Relaxed structures: Im-3m Ta(110) on R-3c Al2O3(0001)

10 cells of Ta(110) on 4 of Al2O3(0001), with [1-10] along [1-210]; the film is strained by +1.9% and −0.1% in the plane and −0.8% along its normal. The learned potential PET-MAD placed the film on the substrate, for up to three pairs of terminations. DFT then relaxed up to 6 Å on each side of the interface, with the rest of the substrate held and the rest of the film rigid, and the same atoms of each slab alone.

The interface (Al64O96Ta50), relaxed in r2SCAN+rVV10:
210
Lattice="4.7491 0 0 0 16.4512 0 0 0 40.32" pbc="T T F"
Al 0.001 2.742 6.641
Al 2.375 6.855 6.641
Al 0.001 10.968 6.641
Al 2.375 15.081 6.641
O 3.249 0.062 6.834
O 0.804 1.268 6.834
O 3.071 2.781 6.833
O 0.875 4.175 6.834
O 3.178 5.381 6.834
O 0.697 6.894 6.833
O 3.249 8.288 6.834
O 0.804 9.494 6.834
O 3.071 11.007 6.833
O 0.875 12.4 6.834
O 3.178 13.606 6.834
O 0.697 15.12 6.833
Al 2.375 1.37 7.717
Al 0 5.483 7.717
Al 2.375 9.595 7.717
Al 0 13.708 7.717
Al 0 0 7.98
Al 2.375 4.112 7.98
Al 0 8.225 7.98
Al 2.375 12.338 7.98
O 1.637 0.089 8.981
O 3.853 1.371 8.982
O 1.634 2.649 8.98
O 4.012 4.202 8.981
O 1.478 5.484 8.982
O 4.009 6.762 8.98
O 1.637 8.315 8.981
O 3.853 9.596 8.982
O 1.634 10.875 8.98
O 4.012 12.427 8.981
O 1.478 13.709 8.982
O 4.009 14.988 8.98
Al 0 2.741 9.855
Al 2.375 6.854 9.855
Al 0 10.967 9.855
Al 2.375 15.079 9.855
Al 2.374 1.371 10.312
Al 0 5.484 10.312
Al 2.374 9.597 10.312
Al 0 13.709 10.312
O 0.727 1.482 11.158
O 3.295 2.742 11.158
O 0.727 4.001 11.158
O 3.102 5.595 11.158
O 0.92 6.855 11.158
O 3.102 8.114 11.158
O 0.727 9.708 11.158
O 3.295 10.967 11.158
O 0.727 12.227 11.158
O 3.102 13.821 11.158
O 0.92 15.08 11.158
O 3.102 16.34 11.158
Al 0 0 11.996
Al 2.375 4.113 11.996
Al 0 8.226 11.996
Al 2.375 12.338 11.996
Al 0 2.742 12.479
Al 2.375 6.855 12.479
Al 0 10.967 12.479
Al 2.375 15.08 12.479
O 1.454 0 13.317
O 4.022 1.26 13.317
O 1.647 2.853 13.317
O 3.829 4.113 13.317
O 1.647 5.372 13.317
O 4.022 6.966 13.317
O 1.454 8.226 13.317
O 4.022 9.485 13.317
O 1.647 11.079 13.317
O 3.829 12.338 13.317
O 1.647 13.598 13.317
O 4.022 15.192 13.317
Al 2.375 1.371 14.155
Al 0 5.484 14.155
Al 2.375 9.596 14.155
Al 0 13.709 14.155
Al 0 0 14.637
Al 2.375 4.113 14.637
Al 0 8.226 14.637
Al 2.375 12.338 14.637
O 3.102 0.111 15.475
O 0.92 1.371 15.475
O 3.102 2.631 15.475
O 0.727 4.224 15.475
O 3.295 5.484 15.475
O 0.727 6.743 15.475
O 3.102 8.337 15.475
O 0.92 9.596 15.475
O 3.102 10.856 15.475
O 0.727 12.45 15.475
O 3.295 13.709 15.475
O 0.727 14.969 15.475
Al 0 2.742 16.314
Al 2.375 6.855 16.314
Al 0 10.967 16.314
Al 2.375 15.08 16.314
Al 2.375 1.371 16.796
Al 0 5.484 16.796
Al 2.375 9.596 16.796
Al 0 13.709 16.796
O 4.022 1.482 17.634
O 1.454 2.742 17.634
O 4.022 4.001 17.634
O 1.647 5.595 17.634
O 3.829 6.855 17.634
O 1.647 8.114 17.634
O 4.022 9.708 17.634
O 1.454 10.967 17.634
O 4.022 12.227 17.634
O 1.647 13.821 17.634
O 3.829 15.08 17.634
O 1.647 16.34 17.634
Al 0 8.223 18.444
Al 0.001 0.005 18.482
Al 2.375 4.119 18.453
Al 2.372 12.332 18.48
Al 2.379 6.857 18.935
Al 0.002 2.746 18.951
Al 4.746 10.962 18.955
Al 2.372 15.077 18.972
O 0.719 6.949 19.723
O 0.745 1.263 19.823
O 3.116 2.853 19.814
O 0.897 4.118 19.775
O 3.132 5.379 19.762
O 3.288 8.237 19.772
O 0.726 9.504 19.792
O 3.106 11.04 19.815
O 0.905 12.342 19.832
O 3.264 0.003 19.853
O 3.105 13.61 19.859
O 0.745 15.167 19.884
Al 0.02 5.507 20.718
Al 2.37 1.433 20.816
Al 2.366 9.546 20.765
Al 4.735 13.674 20.84
Al 2.375 4.159 21.023
Al 0.021 8.193 20.995
Al 4.729 0.035 21.095
Al 2.367 12.271 21.087
O 1.502 5.477 21.823
O 1.591 8.265 21.823
O 1.658 2.785 21.936
O 4.083 6.799 21.884
O 3.867 1.385 21.952
O 3.915 4.314 22.017
O 3.883 9.403 22.043
O 1.675 10.836 21.953
O 3.942 12.357 21.968
O 4.061 15.05 22.03
O 1.542 0.155 22.076
O 1.5 13.576 22.073
Al 4.742 2.82 22.449
Al 2.421 6.847 22.352
Al 2.353 15.076 22.387
Al 0.002 10.88 22.451
Ta 3.924 5.091 24.285
Ta 3.884 8.695 24.321
Ta 1.54 0.29 24.421
Ta 1.524 13.483 24.458
Ta 1.563 3.486 24.644
Ta 1.554 10.293 24.646
Ta 3.951 15.11 24.599
Ta 3.885 11.958 24.747
Ta 3.892 1.815 24.772
Ta 1.459 6.905 24.837
Ta 3.866 6.888 26.724
Ta 3.903 3.618 26.823
Ta 1.529 5.198 26.849
Ta 3.896 10.171 26.827
Ta 1.553 15.116 26.833
Ta 3.92 0.269 26.905
Ta 1.525 1.927 26.857
Ta 1.528 8.586 26.861
Ta 1.524 11.855 26.864
Ta 3.918 13.507 26.901
Ta 1.529 0.311 29.144
Ta 3.904 1.956 29.144
Ta 1.529 3.601 29.144
Ta 3.904 5.246 29.144
Ta 1.529 6.891 29.144
Ta 3.904 8.537 29.144
Ta 1.529 10.182 29.144
Ta 3.904 11.827 29.144
Ta 1.529 13.472 29.144
Ta 3.904 15.117 29.144
Ta 3.905 0.31 31.492
Ta 1.53 1.955 31.492
Ta 3.905 3.6 31.492
Ta 1.53 5.245 31.492
Ta 3.905 6.89 31.492
Ta 1.53 8.536 31.492
Ta 3.905 10.181 31.492
Ta 1.53 11.826 31.492
Ta 3.905 13.471 31.492
Ta 1.53 15.116 31.492
Ta 1.537 0.308 33.679
Ta 3.911 1.953 33.679
Ta 1.537 3.598 33.679
Ta 3.911 5.243 33.679
Ta 1.537 6.888 33.679
Ta 3.911 8.534 33.679
Ta 1.537 10.179 33.679
Ta 3.911 11.824 33.679
Ta 1.537 13.469 33.679
Ta 3.911 15.114 33.679

The strained slab of Im-3m Ta(110) alone (Ta50), relaxed in r2SCAN+rVV10:
50
Lattice="4.7491 0 0 0 16.4512 0 0 0 22.4" pbc="T T F"
Ta 1.535 0.314 6.716
Ta 3.91 1.959 6.717
Ta 1.535 3.604 6.716
Ta 3.909 5.249 6.716
Ta 1.535 6.894 6.716
Ta 3.91 8.539 6.716
Ta 1.535 10.184 6.716
Ta 3.91 11.829 6.716
Ta 1.535 13.475 6.716
Ta 3.91 15.12 6.716
Ta 3.909 0.314 8.916
Ta 1.535 1.959 8.916
Ta 3.909 3.604 8.916
Ta 1.535 5.249 8.916
Ta 3.909 6.894 8.916
Ta 1.535 8.539 8.916
Ta 3.909 10.184 8.916
Ta 1.535 11.829 8.916
Ta 3.909 13.475 8.916
Ta 1.535 15.12 8.916
Ta 1.535 0.313 11.201
Ta 3.909 1.959 11.201
Ta 1.535 3.604 11.201
Ta 3.909 5.249 11.201
Ta 1.535 6.894 11.201
Ta 3.909 8.539 11.201
Ta 1.535 10.184 11.201
Ta 3.909 11.829 11.201
Ta 1.535 13.474 11.201
Ta 3.909 15.119 11.201
Ta 3.911 0.312 13.549
Ta 1.536 1.958 13.549
Ta 3.911 3.603 13.549
Ta 1.536 5.248 13.549
Ta 3.911 6.893 13.549
Ta 1.536 8.538 13.549
Ta 3.911 10.183 13.549
Ta 1.536 11.828 13.549
Ta 3.911 13.473 13.549
Ta 1.536 15.118 13.549
Ta 1.542 0.31 15.736
Ta 3.917 1.955 15.736
Ta 1.542 3.601 15.736
Ta 3.917 5.246 15.736
Ta 1.542 6.891 15.736
Ta 3.917 8.536 15.736
Ta 1.542 10.181 15.736
Ta 3.917 11.826 15.736
Ta 1.542 13.471 15.736
Ta 3.917 15.116 15.736
